Relaxed surfaces of TaO2 (P42/mnm)

Miller indices refer to the conventional cell with roughly a = 5.0 Å, c = 2.9 Å. A slab's termination, or an adsorbate's site, needn't be the most stable one. Unless it was free, the lattice is the bulk crystal's, which may come from another functional.

A (100) slab (8 O and 4 Ta atoms), relaxed in RPBE:
12
Lattice="2.8985 0 0 0 5.0222 0 0 0 24.5728" pbc="T T F"
O 1.449 4.435 7.375
Ta 0 4.89 8.597
O 1.449 1.133 9.318
O 0 3.534 9.925
Ta 1.449 2.359 11.051
O 0 1.189 12.04
O 1.449 3.7 12.533
Ta 0 4.87 13.522
O 1.449 1.023 14.647
O 0 3.644 15.255
Ta 1.449 2.379 15.976
O 0 1.924 17.198

A (100) slab with H added as an adsorbate (1 H, 32 O and 16 Ta atoms), relaxed in RPBE with the first 24 atoms held:
49
Lattice="5.7969 5.0222 0 -5.7969 5.0222 0 0 0 24.5728" pbc="T T F"
O -4.348 4.435 6.125
O -1.449 4.435 6.125
O 1.449 4.435 6.125
O 4.348 4.435 6.125
Ta -2.898 4.89 7.347
Ta 0 4.89 7.347
Ta 2.898 4.89 7.347
Ta 0 9.912 7.347
O -4.348 6.156 8.068
O -1.449 6.156 8.068
O 1.449 6.156 8.068
O 4.348 6.156 8.068
O -2.898 3.534 8.675
O 0 3.534 8.675
O 2.898 3.534 8.675
O 0 8.556 8.675
Ta -1.449 2.359 9.801
Ta 1.449 2.359 9.801
Ta -1.449 7.381 9.801
Ta 1.449 7.381 9.801
O 0 1.189 10.79
O -2.898 6.211 10.79
O 0 6.211 10.79
O 2.898 6.211 10.79
O 1.449 3.725 11.136
O 1.449 8.677 11.233
O -1.521 3.715 11.265
O -1.378 8.737 11.265
Ta -3.031 4.846 12.278
Ta 0.169 4.897 12.324
Ta 2.73 4.897 12.324
Ta 0.133 9.869 12.278
O -1.49 5.96 13.341
O 4.388 5.96 13.341
O -4.348 6.206 13.323
O 1.449 6.051 13.422
O -0.297 3.613 13.836
O 3.195 3.613 13.836
O -2.959 3.587 14.07
O 0.061 8.609 14.07
Ta 1.449 2.704 14.399
Ta -1.479 2.247 14.679
Ta -1.42 7.27 14.679
Ta 1.449 7.89 15.351
O 0.054 2.052 15.757
O -2.953 7.074 15.757
O -0.021 6.826 15.961
O 2.92 6.826 15.961
H -4.348 4.138 16.585

A (100) slab (32 O and 16 Ta atoms), relaxed in RPBE with the first 24 atoms held:
48
Lattice="5.7969 5.0222 0 -5.7969 5.0222 0 0 0 24.5728" pbc="T T F"
O -4.348 4.435 6.125
O -1.449 4.435 6.125
O 1.449 4.435 6.125
O 4.348 4.435 6.125
Ta -2.898 4.89 7.347
Ta 0 4.89 7.347
Ta 2.898 4.89 7.347
Ta 0 9.912 7.347
O -4.348 6.156 8.068
O -1.449 6.156 8.068
O 1.449 6.156 8.068
O 4.348 6.156 8.068
O -2.898 3.534 8.675
O 0 3.534 8.675
O 2.898 3.534 8.675
O 0 8.556 8.675
Ta -1.449 2.359 9.801
Ta 1.449 2.359 9.801
Ta -1.449 7.381 9.801
Ta 1.449 7.381 9.801
O 0 1.189 10.79
O -2.898 6.211 10.79
O 0 6.211 10.79
O 2.898 6.211 10.79
O 1.449 3.736 11.119
O 1.449 8.695 11.244
O -1.523 3.714 11.278
O -1.376 8.737 11.278
Ta -3.016 4.857 12.285
Ta 0.149 4.877 12.324
Ta 2.749 4.877 12.324
Ta 0.118 9.879 12.285
O -1.44 6.005 13.345
O 1.449 6.035 13.308
O 4.338 6.005 13.345
O -4.348 6.227 13.288
O -0.295 3.637 13.884
O 3.193 3.637 13.884
O -2.958 3.683 14.092
O 0.06 8.705 14.092
Ta 1.449 2.696 14.399
Ta -1.532 2.294 14.703
Ta -1.367 7.316 14.703
Ta 1.449 8.078 15.448
O 0.042 2.022 15.723
O -2.94 7.044 15.723
O -0.049 7.084 16.115
O 2.948 7.084 16.115

A (100) slab with OH added as an adsorbate (1 H, 33 O and 16 Ta atoms), relaxed in RPBE with the first 24 atoms held:
50
Lattice="5.7969 5.0222 0 -5.7969 5.0222 0 0 0 24.5728" pbc="T T F"
O -4.348 4.435 6.125
O -1.449 4.435 6.125
O 1.449 4.435 6.125
O 4.348 4.435 6.125
Ta -2.898 4.89 7.347
Ta 0 4.89 7.347
Ta 2.898 4.89 7.347
Ta 0 9.912 7.347
O -4.348 6.156 8.068
O -1.449 6.156 8.068
O 1.449 6.156 8.068
O 4.348 6.156 8.068
O -2.898 3.534 8.675
O 0 3.534 8.675
O 2.898 3.534 8.675
O 0 8.556 8.675
Ta -1.449 2.359 9.801
Ta 1.449 2.359 9.801
Ta -1.449 7.381 9.801
Ta 1.449 7.381 9.801
O 0 1.189 10.79
O -2.898 6.211 10.79
O 0 6.211 10.79
O 2.898 6.211 10.79
O 1.445 8.749 11.138
O 1.446 3.652 11.233
O -1.383 3.717 11.26
O -1.51 8.735 11.273
Ta 0.131 4.845 12.27
Ta 2.763 4.84 12.274
Ta -5.632 4.898 12.333
Ta -3.071 4.903 12.326
O -1.416 5.964 13.332
O 4.302 5.957 13.33
O 1.453 6.204 13.313
O -4.348 6.06 13.434
O -2.597 3.609 13.825
O -0.294 8.653 13.878
O 2.834 3.574 14.05
O 0.065 3.581 14.057
Ta 1.454 7.726 14.385
Ta -1.409 2.241 14.669
Ta -1.486 7.264 14.676
Ta 1.444 2.918 15.382
O 0.066 6.998 15.739
O 2.847 7.077 15.752
O -0.019 1.778 15.934
O -2.867 6.839 15.963
H 1.14 5.235 16.627
O 1.406 4.295 16.656

A (100) slab with Cl added as an adsorbate (1 Cl, 32 O and 16 Ta atoms), relaxed in RPBE with the first 24 atoms held:
49
Lattice="5.7969 5.0222 0 -5.7969 5.0222 0 0 0 24.5728" pbc="T T F"
O -4.348 4.435 6.125
O -1.449 4.435 6.125
O 1.449 4.435 6.125
O 4.348 4.435 6.125
Ta -2.898 4.89 7.347
Ta 0 4.89 7.347
Ta 2.898 4.89 7.347
Ta 0 9.912 7.347
O -4.348 6.156 8.068
O -1.449 6.156 8.068
O 1.449 6.156 8.068
O 4.348 6.156 8.068
O -2.898 3.534 8.675
O 0 3.534 8.675
O 2.898 3.534 8.675
O 0 8.556 8.675
Ta -1.449 2.359 9.801
Ta 1.449 2.359 9.801
Ta -1.449 7.381 9.801
Ta 1.449 7.381 9.801
O 0 1.189 10.79
O -2.898 6.211 10.79
O 0 6.211 10.79
O 2.898 6.211 10.79
O 1.449 8.751 11.149
O 1.449 3.649 11.231
O -1.399 3.725 11.257
O 4.297 3.725 11.257
Ta 0.135 4.833 12.281
Ta 2.763 4.833 12.281
Ta -5.635 4.905 12.32
Ta -3.061 4.905 12.32
O -1.38 5.941 13.31
O 4.278 5.941 13.31
O 1.449 6.197 13.334
O -4.348 6.081 13.48
O -2.607 3.605 13.797
O -0.291 8.627 13.797
O 0.053 3.499 14.037
O 2.845 3.499 14.037
Ta 1.449 7.739 14.39
Ta -1.448 2.219 14.662
Ta -1.451 7.241 14.662
Ta 1.449 2.557 15.206
O -0.065 1.544 15.827
O -2.834 6.566 15.827
O 0.071 7.128 15.767
O 2.827 7.128 15.767
Cl 1.449 4.084 16.958

A (100) slab with H added as an adsorbate (1 H, 32 O and 16 Ta atoms), relaxed in RPBE with the first 24 atoms held:
49
Lattice="5.7969 5.0222 0 -5.7969 5.0222 0 0 0 24.5728" pbc="T T F"
O -4.348 4.435 6.125
O -1.449 4.435 6.125
O 1.449 4.435 6.125
O 4.348 4.435 6.125
Ta -2.898 4.89 7.347
Ta 0 4.89 7.347
Ta 2.898 4.89 7.347
Ta 0 9.912 7.347
O -4.348 6.156 8.068
O -1.449 6.156 8.068
O 1.449 6.156 8.068
O 4.348 6.156 8.068
O -2.898 3.534 8.675
O 0 3.534 8.675
O 2.898 3.534 8.675
O 0 8.556 8.675
Ta -1.449 2.359 9.801
Ta 1.449 2.359 9.801
Ta -1.449 7.381 9.801
Ta 1.449 7.381 9.801
O 0 1.189 10.79
O -2.898 6.211 10.79
O 0 6.211 10.79
O 2.898 6.211 10.79
O -1.44 3.744 11.222
O 1.449 3.68 11.192
O 1.45 8.723 11.159
O -1.459 8.766 11.221
Ta 0.141 4.849 12.284
Ta 2.758 4.849 12.284
Ta -3.058 4.87 12.344
Ta 0.161 9.893 12.343
O -4.347 6.137 13.347
O 1.45 6.269 13.286
O -1.387 5.916 13.361
O 4.286 5.915 13.36
O -0.233 3.424 13.715
O 3.131 3.426 13.718
O -2.674 3.671 13.989
O -0.224 8.69 13.982
Ta 1.449 7.715 14.46
Ta -1.44 2.195 14.73
Ta 1.449 2.939 14.671
Ta -1.458 7.219 14.73
H 1.445 4.425 15.67
O 0.079 1.978 15.819
O -2.978 7.002 15.819
O 0.088 7.037 15.803
O 2.81 7.029 15.801

A (100) slab (32 O and 16 Ta atoms), relaxed in RPBE with the first 24 atoms held:
48
Lattice="5.7969 5.0222 0 -5.7969 5.0222 0 0 0 24.5728" pbc="T T F"
O -4.348 4.435 6.125
O -1.449 4.435 6.125
O 1.449 4.435 6.125
O 4.348 4.435 6.125
Ta -2.898 4.89 7.347
Ta 0 4.89 7.347
Ta 2.898 4.89 7.347
Ta 0 9.912 7.347
O -4.348 6.156 8.068
O -1.449 6.156 8.068
O 1.449 6.156 8.068
O 4.348 6.156 8.068
O -2.898 3.534 8.675
O 0 3.534 8.675
O 2.898 3.534 8.675
O 0 8.556 8.675
Ta -1.449 2.359 9.801
Ta 1.449 2.359 9.801
Ta -1.449 7.381 9.801
Ta 1.449 7.381 9.801
O 0 1.189 10.79
O -2.898 6.211 10.79
O 0 6.211 10.79
O 2.898 6.211 10.79
O 1.449 3.688 11.192
O 1.449 8.712 11.19
O -1.449 3.75 11.3
O -1.449 8.772 11.3
Ta -3.029 4.876 12.294
Ta 0.131 4.876 12.294
Ta 2.768 4.876 12.294
Ta 0.13 9.898 12.294
O -1.449 6.056 13.323
O 4.348 6.056 13.323
O -4.348 6.221 13.341
O 1.449 6.221 13.341
O -2.692 3.712 13.985
O -0.206 3.712 13.986
O 3.104 3.712 13.987
O -0.206 8.734 13.985
Ta 1.449 2.689 14.484
Ta 1.449 7.712 14.483
Ta -1.449 2.293 14.74
Ta -1.449 7.315 14.74
O 0.085 2.006 15.825
O -2.983 7.028 15.824
O 0.085 7.029 15.824
O 2.813 7.029 15.824

A (110) slab (16 O and 8 Ta atoms), relaxed in r2SCAN:
24
Lattice="2.8521 0 0 0 7.0199 0 0 0 28.4489" pbc="T T F"
O 0 0 7.494
Ta 1.426 0 8.734
O 1.426 2.068 8.769
O 1.426 4.952 8.769
Ta 0 3.51 9.203
O 0 0 10.228
O 0 3.51 11.063
Ta 0 0 12.302
O 1.426 1.518 12.383
O 1.426 5.501 12.383
Ta 1.426 3.51 12.642
O 0 3.51 14.142
O 0 0 14.307
Ta 1.426 0 15.807
O 1.426 1.991 16.065
Ta 0 3.51 16.147
O 1.426 5.028 16.065
O 0 0 17.386
O 0 3.51 18.221
Ta 0 0 19.246
O 1.426 1.442 19.68
Ta 1.426 3.51 19.715
O 1.426 5.578 19.68
O 0 3.51 20.955

A (111) slab (40 O and 20 Ta atoms), relaxed in r2SCAN with the first 18 atoms held:
60
Lattice="5.7248 0 0 2.883 11.0914 0 0 0 25.9673" pbc="T T F"
O 5.53 0.151 10.925
O 4.109 5.697 10.925
Ta 2.883 2.205 11.877
Ta 7.187 7.751 11.877
O 5.961 4.26 12.829
O 4.54 9.806 12.829
O 1.247 1.564 12.984
O 3.098 3.949 12.984
Ta 4.325 5.53 12.984
O 5.551 7.11 12.984
O 7.402 9.495 12.984
Ta 2.904 11.075 12.984
O 4.109 1.254 13.138
O 2.689 6.799 13.138
Ta 1.462 3.308 14.09
Ta 5.766 8.854 14.09
O 4.54 5.363 15.042
O 3.119 10.908 15.042
O 0.816 2.095 7.296
Ta 0.108 0.386 7.743
O 2.691 5.009 8.314
O 7.031 10.557 8.29
O 3.244 2.202 8.5
Ta 1.715 3.378 8.508
O 4.49 7.485 8.507
O 7.364 7.696 8.532
O 4.24 10.286 8.5
Ta 5.806 8.947 8.727
O 5.803 4.323 8.887
Ta 2.987 6.656 9.308
Ta 4.231 1.186 9.788
O 1.694 3.202 10.476
O 7.102 6.08 10.726
O 3.07 8.264 10.731
O 5.999 8.729 10.656
Ta 4.293 9.932 10.723
O 2.633 0.445 10.772
O 4.614 2.85 10.842
Ta 5.733 4.545 10.812
O 4.035 8.209 15.125
Ta 4.356 1.127 15.244
O 5.579 2.795 15.236
O 1.547 4.98 15.241
Ta 2.916 6.514 15.156
O 6.016 10.615 15.195
O 2.65 2.33 15.312
O 6.955 7.857 15.492
Ta 4.418 9.873 16.179
Ta 5.662 4.403 16.66
O 2.846 6.737 17.081
Ta 2.843 2.113 17.241
O 1.285 3.363 17.435
O 4.409 0.773 17.467
O 4.159 3.574 17.46
Ta 6.934 7.682 17.46
O 5.405 8.857 17.467
O 1.618 0.502 17.677
O 5.958 6.051 17.653
Ta 2.817 10.674 18.224
O 7.833 8.964 18.671

A (301) slab (32 O and 16 Ta atoms), relaxed in r2SCAN with the first 18 atoms held:
48
Lattice="4.9638 0 0 0 9.8918 0 0 0 26.7649" pbc="T T F"
O 1.067 1.745 11.744
O 1.414 6.691 11.744
Ta 2.482 4.922 11.951
Ta 0 9.868 11.951
O 3.549 3.153 12.159
O 3.896 8.099 12.159
O 1.067 4.212 13.175
O 1.414 9.158 13.175
Ta 0 2.443 13.382
Ta 2.482 7.389 13.382
O 3.896 0.674 13.59
O 3.549 5.62 13.59
O 1.414 1.733 14.606
O 1.067 6.679 14.606
Ta 0 4.91 14.814
Ta 2.482 9.856 14.814
O 3.896 3.141 15.021
O 3.549 8.087 15.021
O 2.036 8.654 7.632
O 3.934 5.366 7.651
Ta 3.055 6.996 8.194
O 4.257 8.574 8.758
O 1.896 1.445 8.925
O 1.371 6.37 8.86
Ta 4.954 4.974 9.233
Ta 2.531 9.548 9.179
O 4.005 3.223 9.45
O 1.551 4.103 10.309
Ta 2.637 2.427 10.402
Ta 4.867 7.371 10.37
O 1.174 9.091 10.474
O 3.589 0.658 10.691
O 3.989 5.476 10.872
O 1.507 4.357 15.893
O 1.107 9.174 16.074
O 3.656 0.741 16.291
Ta 2.385 2.461 16.395
Ta 0.155 7.405 16.363
O 4.033 5.729 16.456
O 1.523 6.609 17.315
Ta 2.472 4.858 17.532
Ta 0.049 0.284 17.586
O 4.378 8.387 17.839
O 3.853 3.462 17.905
O 1.775 1.258 18.007
Ta 0.573 2.836 18.571
O 4.518 1.178 19.133
O 1.452 4.466 19.114

A (101) slab (20 O and 10 Ta atoms), relaxed in r2SCAN with the first 10 atoms held:
30
Lattice="4.9638 0 0 0 5.7248 0 0 0 26.2011" pbc="T T F"
O 1.414 1.615 11.332
O 1.067 4.478 11.332
O 3.896 2.627 12.396
O 3.549 5.489 12.396
Ta 2.482 1.4 13.101
Ta 0 4.263 13.101
O 1.067 0.174 13.805
O 1.414 3.036 13.805
O 3.549 1.185 14.869
O 3.896 4.048 14.869
O 3.614 2.608 7.448
O 3.831 5.47 7.448
Ta 4.775 1.372 8.26
Ta 2.671 4.235 8.26
O 1.376 0.085 8.657
O 1.106 2.947 8.657
O 3.851 1.19 9.993
O 3.595 4.053 9.993
Ta 0.079 2.761 10.526
Ta 2.403 5.624 10.526
Ta 4.884 0.039 15.675
Ta 2.561 2.902 15.675
O 1.113 1.61 16.208
O 1.369 4.473 16.208
O 3.588 2.716 17.544
O 3.858 5.578 17.544
Ta 0.189 1.428 17.942
Ta 2.293 4.291 17.942
O 1.349 0.193 18.753
O 1.132 3.055 18.753

A (210) slab (20 O and 10 Ta atoms), relaxed in r2SCAN with the first 12 atoms held:
30
Lattice="2.8521 0 0 0 11.0994 0 0 0 26.7989" pbc="T T F"
Ta 1.426 1.11 11.257
O 1.426 3.008 11.89
O 0 8.247 12.045
Ta 0 4.44 12.367
O 0 0.633 12.689
O 1.426 5.872 12.844
Ta 1.426 7.77 13.477
O 1.426 9.667 14.11
O 0 3.807 14.265
Ta 0 0 14.587
O 0 7.292 14.909
O 1.426 1.432 15.064
O 1.426 1.489 7.086
O 0 6.069 7.775
Ta 0 2.383 8.035
O 1.426 3.803 8.263
Ta 1.426 5.754 8.98
O 1.426 7.719 9.441
O 0 1.675 9.76
Ta 0 8.927 10.286
O 1.426 10.412 10.259
O 0 5.205 10.382
Ta 1.426 3.412 15.71
O 1.426 5.317 16.255
O 0 10.302 16.409
O 0 2.991 16.859
Ta 0 6.741 16.873
Ta 1.426 9.225 17.551
O 1.426 7.087 18.189
O 0 9.463 18.801

A (311) slab (32 O and 16 Ta atoms), relaxed in r2SCAN with the first 18 atoms held:
48
Lattice="5.7248 0 0 1.4621 8.9263 0 0 0 25.8052" pbc="T T F"
Ta 4.325 4.786 10.984
O 5.961 3.607 11.479
O 4.13 8.213 11.576
Ta 2.883 1.35 11.672
O 3.098 3.414 11.768
O 6.993 8.02 11.864
Ta 2.904 6.841 12.359
O 4.54 5.662 12.855
O 1.247 1.342 12.951
Ta 1.462 3.406 13.047
O 1.677 5.469 13.143
O 4.109 1.149 13.239
Ta 1.483 8.896 13.734
O 3.119 7.717 14.23
O 5.551 3.398 14.326
Ta 5.766 5.461 14.422
O 5.981 7.524 14.518
O 2.689 3.205 14.614
O 2.489 2.035 7.056
O 2.283 5.624 7.229
Ta 2.648 3.804 7.728
O 5.715 1.817 7.976
Ta 1.563 0.731 8.275
O 4.562 8.563 8.678
O 1.806 8.19 8.767
O 1.165 4.112 8.891
O 4.028 3.881 8.992
Ta 1.481 6.209 9.022
Ta 5.572 2.756 9.712
O 1.634 1.565 10.02
O 5.525 6.115 10.093
Ta 5.796 8.154 10.134
O 4.497 1.311 10.454
O 2.71 6.003 10.453
Ta 4.254 2.092 15.082
O 4.155 5.501 15.623
O 5.838 0.974 15.664
O 3.024 0.707 15.869
Ta 4.143 7.604 15.95
O 1.329 5.372 15.961
O 4.326 3.103 16.712
Ta 2.804 4.284 16.697
Ta 1.388 0.863 17.062
O 5.637 7.313 17.167
O 1.833 2.76 17.347
Ta 1.744 7.018 17.564
O 2.647 5.444 18.221
O 1.97 8.75 18.399

A (100) slab (12 O and 6 Ta atoms), relaxed in r2SCAN:
18
Lattice="2.8521 0 0 0 4.9638 0 0 0 29.4443" pbc="T T F"
O 1.426 4.434 7.383
Ta 0 4.892 8.6
O 1.426 1.192 9.322
O 0 3.547 9.905
Ta 1.426 2.386 11.021
O 0 1.225 11.984
O 1.426 3.756 12.426
Ta 0 4.853 13.484
O 1.426 0.988 14.513
O 0 3.47 14.932
Ta 1.426 2.371 15.96
O 0 1.275 17.018
O 1.426 3.707 17.461
Ta 0 4.868 18.424
O 1.426 1.065 19.54
O 0 3.673 20.122
Ta 1.426 2.41 20.845
O 0 1.952 22.061

A (221) slab (56 O and 28 Ta atoms), relaxed in r2SCAN with the first 30 atoms held:
84
Lattice="7.5615 0 0 1.0445 12.4355 0 0 0 25.3627" pbc="T T F"
O 6.079 1.482 11.187
O 4.678 4.156 11.187
Ta 3.75 5.928 11.187
O 2.821 7.7 11.187
O 1.42 10.374 11.187
Ta 8.053 12.145 11.187
O 1.973 4.997 11.725
O 6.276 11.214 11.725
Ta 6.455 3.383 11.934
Ta 3.196 9.6 11.934
O 3.374 1.768 12.143
O 7.678 7.986 12.143
Ta 1.598 0.837 12.681
O 0.669 2.609 12.681
O 6.83 5.283 12.681
Ta 5.901 7.055 12.681
O 4.973 8.827 12.681
O 3.571 11.501 12.681
O 4.125 6.124 13.22
O 8.428 12.342 13.22
Ta 1.045 4.51 13.429
Ta 5.348 10.728 13.429
O 5.526 2.896 13.638
O 2.268 9.114 13.638
O 4.678 0.193 14.176
Ta 3.75 1.965 14.176
O 2.821 3.737 14.176
O 1.42 6.411 14.176
Ta 8.053 8.183 14.176
O 7.124 9.955 14.176
O 6.874 1.773 6.727
O 1.796 11.059 6.801
Ta 7.402 0.104 7.634
O 5.871 7.757 7.682
O 1.064 4.145 7.848
O 6.107 4.926 7.879
O 4.953 10.709 7.893
Ta 6.924 3.123 8.028
Ta 3.06 10.616 8.153
O 5.319 2.565 8.84
Ta 6.305 6.537 8.816
O 1.973 9.174 8.858
Ta 1.817 0.893 9.077
O 7.306 11.893 9.104
O 3.166 5.609 9.357
O 0.595 6.609 9.465
Ta 1.585 4.6 9.566
O 3.844 0.395 9.727
O 2.556 2.881 9.675
Ta 5.757 10.805 9.652
O 6.832 9.273 9.823
O 7.375 3.831 10.159
O 3.973 10.203 10.197
Ta 4.302 2.178 10.396
Ta 1.054 8.511 10.369
O 5.465 6.794 10.586
O 1.302 0.414 10.8
O 1.894 1.261 14.563
O 6.337 7.317 14.777
Ta 3.187 5.599 14.994
Ta 7.5 11.933 14.967
O 7.829 3.908 15.165
O 4.427 10.279 15.204
O 4.97 4.838 15.54
O 6.913 1.279 15.635
Ta 6.045 3.306 15.71
O 1.685 11.229 15.688
Ta 2.656 9.51 15.797
O 3.645 7.502 15.898
O 1.075 8.501 16.005
Ta 1.379 0.781 16.285
O 4.496 2.217 16.259
O 2.267 4.936 16.505
Ta 5.497 7.574 16.547
O 6.483 11.545 16.523
Ta 1.181 3.495 17.209
Ta 4.878 10.988 17.335
O 6.849 3.401 17.47
O 5.696 9.184 17.484
O 3.176 9.965 17.515
Ta 3.355 1.571 17.729
O 5.931 6.354 17.681
O 2.445 3.052 18.562
O 4.928 12.337 18.635

A (310) slab (28 O and 14 Ta atoms), relaxed in r2SCAN with the first 19 atoms held:
42
Lattice="2.8521 0 0 0 15.6969 0 0 0 27.9131" pbc="T T F"
O 0 11.663 11.484
O 1.426 9.199 11.94
O 1.426 1.789 12.159
O 0 15.022 12.615
Ta 0 3.139 12.834
Ta 1.426 10.988 12.834
O 0 6.954 13.054
O 1.426 4.49 13.509
O 1.426 12.777 13.729
O 0 10.313 14.184
Ta 1.426 6.279 14.404
Ta 0 14.127 14.404
O 0 2.245 14.623
O 1.426 15.477 15.079
O 1.426 8.068 15.298
O 0 5.604 15.754
Ta 1.426 1.57 15.974
Ta 0 9.418 15.974
O 0 13.233 16.193
O 1.426 0.824 7.157
Ta 0 1.595 8.204
O 0 5.313 8.51
O 1.426 2.973 8.606
O 1.426 11.766 8.776
Ta 1.426 4.796 9.635
O 0 0.693 9.84
Ta 0 12.574 9.808
O 1.426 13.991 10.122
O 1.426 6.567 10.508
O 0 4.06 10.932
Ta 1.426 0.015 11.286
Ta 0 7.805 11.371
O 1.426 3.416 16.82
O 1.426 10.744 16.83
O 0 1.006 17.078
Ta 1.426 12.514 17.467
Ta 0 4.735 17.586
O 0 8.354 17.662
Ta 1.426 7.113 18.633
O 0 12.698 18.736
O 1.426 4.931 18.943
O 0 7.174 19.907

A (001) slab (40 O and 20 Ta atoms), relaxed in r2SCAN with the first 30 atoms held:
60
Lattice="7.0199 0 0 0 7.0199 0 0 0 29.1604" pbc="T T F"
Ta 3.51 0 11.728
O 0 1.51 11.728
O 3.51 2 11.728
Ta 0 3.51 11.728
O 3.51 5.019 11.728
O 0 5.51 11.728
Ta 0 0 13.154
O 2 0 13.154
O 5.019 0 13.154
O 1.51 3.51 13.154
Ta 3.51 3.51 13.154
O 5.51 3.51 13.154
Ta 3.51 0 14.58
O 0 1.51 14.58
O 3.51 2 14.58
Ta 0 3.51 14.58
O 3.51 5.019 14.58
O 0 5.51 14.58
Ta 0 0 16.006
O 2 0 16.006
O 5.019 0 16.006
O 1.51 3.51 16.006
Ta 3.51 3.51 16.006
O 5.51 3.51 16.006
Ta 3.51 0 17.432
O 0 1.51 17.432
O 3.51 2 17.432
Ta 0 3.51 17.432
O 3.51 5.019 17.432
O 0 5.51 17.432
O 1.973 0 7.452
O 5.047 0 7.452
Ta 0 0 7.705
Ta 3.51 0 8.584
O 0 1.659 8.682
O 0 5.361 8.682
O 3.51 2.014 8.853
O 3.51 5.006 8.853
Ta 0 3.51 9.154
Ta 3.51 3.51 10.007
O 2.103 0 10.221
O 4.917 0 10.221
Ta 0 0 10.302
O 1.573 3.51 10.327
O 5.447 3.51 10.327
O 1.937 0 18.833
O 5.083 0 18.833
O 1.407 3.51 18.939
Ta 3.51 3.51 18.858
O 5.613 3.51 18.939
Ta 0 0 19.154
Ta 3.51 0 20.007
O 0 1.496 20.307
O 0 5.524 20.307
O 3.51 1.851 20.479
O 3.51 5.169 20.479
Ta 0 3.51 20.577
Ta 3.51 3.51 21.455
O 1.537 3.51 21.709
O 5.483 3.51 21.709

A (102) slab (32 O and 16 Ta atoms), relaxed in r2SCAN with the first 18 atoms held:
48
Lattice="4.9638 0 0 0 10.3291 0 0 0 25.5701" pbc="T T F"
Ta 0 1.575 10.877
O 3.896 5.714 11.171
O 1.414 0.216 11.267
Ta 2.482 4.354 11.562
O 3.549 8.493 11.857
O 1.067 2.995 11.952
Ta 0 7.133 12.247
O 3.896 0.943 12.542
O 1.414 5.774 12.638
Ta 2.482 9.913 12.932
O 3.549 3.722 13.227
O 1.067 8.553 13.323
Ta 0 2.363 13.618
O 3.896 6.501 13.912
O 1.414 1.003 14.008
Ta 2.482 5.142 14.303
O 3.549 9.28 14.598
O 1.067 3.782 14.694
O 0.334 9.863 7.054
Ta 1.707 8.739 7.646
O 3.131 2.004 7.712
O 0.94 6.887 7.778
Ta 3.789 0.277 7.973
O 3.758 4.845 8.414
Ta 2.43 3.433 8.95
Ta 4.819 6.226 9.15
O 3.478 7.623 9.118
O 0.892 2.386 9.274
O 3.887 0.082 9.903
O 1.358 4.976 9.875
Ta 2.382 9.028 10.13
O 3.43 2.816 10.496
O 0.912 7.57 10.626
Ta 4.911 7.999 15.12
O 1.45 6.598 15.226
O 3.875 1.95 15.343
O 3.431 4.702 15.942
Ta 2.4 0.797 15.961
O 1.02 9.601 16.088
Ta 4.804 3.491 16.724
O 1.321 2.018 16.753
O 3.484 7.49 16.914
Ta 1.719 6.643 17.176
O 3.399 10.302 17.353
O 0.901 4.984 17.459
Ta 4.762 8.886 17.468
O 3.971 2.959 18.131
O 1.041 7.811 18.528

A (201) slab (24 O and 12 Ta atoms), relaxed in r2SCAN with the first 14 atoms held:
36
Lattice="4.9638 0 0 0 7.5615 0 0 0 25.4592" pbc="T T F"
O 1.414 3.374 10.52
O 3.896 4.678 11.195
Ta 0 6.455 11.325
O 1.067 0.669 11.456
O 3.549 1.973 12.131
Ta 2.482 3.75 12.262
O 1.414 5.526 12.392
O 3.896 6.83 13.067
Ta 0 1.045 13.198
O 1.067 2.821 13.329
O 3.549 4.125 14.003
Ta 2.482 5.901 14.134
O 1.414 0.116 14.265
O 3.896 1.42 14.939
O 3.521 0.315 7.049
O 0.185 3.458 7.604
Ta 4.449 1.697 7.992
O 1.078 0.968 8.577
O 3.506 5.356 8.57
Ta 2.545 7.091 8.606
Ta 4.868 4.373 9.366
O 1.05 6.024 9.523
O 3.978 2.597 9.638
Ta 2.422 1.52 10.304
O 3.578 7.342 10.307
Ta 4.904 3.274 15.156
O 1.097 5.014 15.152
O 1.497 2.197 15.822
O 3.532 6.332 15.937
Ta 2.386 0.421 16.093
O 3.559 3.826 16.882
Ta 0.063 5.265 16.853
O 1.025 7 16.89
Ta 1.967 3.097 17.467
O 2.666 1.336 17.856
O 1.039 4.479 18.411

A (210) slab (40 O and 20 Ta atoms), relaxed in r2SCAN with the first 22 atoms held:
60
Lattice="5.7042 0 0 0 11.0994 0 0 0 25.9994" pbc="T T F"
O 0 5.072 11.102
O 2.852 5.072 11.102
O 1.426 10.312 11.257
O 4.278 10.312 11.257
Ta 1.426 1.11 11.89
Ta 4.278 1.11 11.89
O 1.426 3.008 12.522
O 4.278 3.008 12.522
O 0 8.247 12.678
O 2.852 8.247 12.678
Ta 0 4.44 13
Ta 2.852 4.44 13
O 0 0.633 13.322
O 2.852 0.633 13.322
O 1.426 5.872 13.477
O 4.278 5.872 13.477
Ta 1.426 7.77 14.11
Ta 4.278 7.77 14.11
O 1.426 9.667 14.742
O 4.278 9.667 14.742
O 0 3.807 14.897
O 2.852 3.807 14.897
O 1.426 1.279 7.211
O 4.278 1.368 7.615
Ta 1.426 10.635 8.064
O 2.855 5.908 8.497
O 5.702 5.908 8.497
Ta 0.09 2.123 8.636
Ta 2.762 2.123 8.636
O 1.426 3.647 8.925
O 0.056 9.672 8.927
O 2.796 9.672 8.927
O 4.278 3.55 9.061
Ta 4.278 5.421 9.641
Ta 1.426 5.641 9.701
O 4.278 7.368 10.318
O 1.426 7.466 10.322
O 2.903 1.57 10.481
O 5.653 1.57 10.481
Ta 2.947 8.894 10.711
Ta 5.61 8.894 10.711
Ta 0.095 11.085 15.289
Ta 2.757 11.085 15.289
O 0.051 7.31 15.519
O 2.801 7.31 15.519
O 4.278 1.414 15.678
O 1.426 1.511 15.682
Ta 4.278 3.239 16.298
Ta 1.426 3.459 16.358
O 1.426 5.329 16.939
O 4.278 5.233 17.075
O 2.908 10.307 17.073
O 5.649 10.307 17.073
Ta 2.942 6.756 17.363
Ta 5.614 6.756 17.363
O 0.003 2.971 17.502
O 2.849 2.971 17.502
Ta 4.278 9.344 17.936
O 1.426 7.512 18.385
O 4.278 7.601 18.789
